Relaxed structures: P63/mmc Ti(10-10) on C2/c Lu2SiO5(20-1)

8 cells of Ti(10-10) on 2 of Lu2SiO5(20-1), with [0001] along [112]; the film is strained by +4.8% and +0.4% in the plane and −2.5% along its normal. The learned potential PET-MAD placed the film on the substrate, for up to three pairs of terminations. DFT then relaxed up to 6 Å on each side of the interface, with the rest of the substrate held and the rest of the film rigid, and the same atoms of each slab alone.

The strained slab of P63/mmc Ti(10-10) alone (Ti80), relaxed in r2SCAN+rVV10:
80
Lattice="3.282 8.7169 0 -13.1278 0 0 0 0 24" pbc="T T F"
Ti -11.067 0.226 6.769
Ti -1.133 1.442 6.772
Ti -3.696 2.412 6.773
Ti -6.885 3.627 6.768
Ti -9.46 4.597 6.777
Ti 0.524 5.798 6.771
Ti -2.06 6.769 6.771
Ti -5.215 7.973 6.777
Ti -6.104 0.842 7.502
Ti -8.976 1.926 7.459
Ti -11.849 3.012 7.503
Ti -1.589 4.104 7.458
Ti -4.466 5.193 7.504
Ti -7.337 6.286 7.459
Ti -10.206 7.379 7.503
Ti 0.047 8.465 7.459
Ti -11.028 5.196 9.15
Ti -3.64 7.375 9.15
Ti -12.666 0.836 9.159
Ti -2.41 1.926 9.199
Ti -5.285 3.017 9.158
Ti -8.152 4.105 9.197
Ti -0.769 6.284 9.197
Ti -6.518 8.465 9.198
Ti -4.683 0.3 9.863
Ti -7.528 1.373 9.863
Ti -10.423 2.481 9.863
Ti -0.141 3.554 9.865
Ti -3.04 4.658 9.863
Ti -5.886 5.737 9.863
Ti -8.785 6.834 9.864
Ti 1.497 7.913 9.865
Ti -11.23 0.291 11.629
Ti -0.974 1.38 11.629
Ti -3.846 2.47 11.629
Ti -6.717 3.559 11.629
Ti -9.589 4.649 11.629
Ti 0.667 5.739 11.629
Ti -2.205 6.828 11.629
Ti -5.076 7.918 11.629
Ti -6.103 0.835 12.367
Ti -8.975 1.925 12.367
Ti -11.846 3.014 12.367
Ti -1.59 4.104 12.367
Ti -4.462 5.193 12.367
Ti -7.334 6.283 12.367
Ti -10.205 7.372 12.367
Ti 0.051 8.462 12.367
Ti -12.669 0.844 14.117
Ti -2.413 1.933 14.117
Ti -5.285 3.023 14.117
Ti -8.157 4.112 14.117
Ti -11.029 5.202 14.117
Ti -0.772 6.292 14.117
Ti -3.644 7.381 14.117
Ti -6.516 8.471 14.117
Ti -4.67 0.295 14.815
Ti -7.541 1.385 14.815
Ti -10.413 2.475 14.815
Ti -0.157 3.564 14.815
Ti -3.029 4.654 14.815
Ti -5.9 5.743 14.815
Ti -8.772 6.833 14.815
Ti 1.484 7.923 14.815
Ti -11.238 0.298 16.446
Ti -0.982 1.388 16.446
Ti -3.854 2.477 16.446
Ti -6.726 3.567 16.446
Ti -9.597 4.657 16.446
Ti 0.659 5.746 16.446
Ti -2.213 6.836 16.446
Ti -5.085 7.925 16.446
Ti -6.113 0.84 17.146
Ti -8.984 1.929 17.146
Ti -11.856 3.019 17.146
Ti -1.6 4.109 17.146
Ti -4.472 5.198 17.146
Ti -7.343 6.288 17.146
Ti -10.215 7.378 17.146
Ti 0.041 8.467 17.146
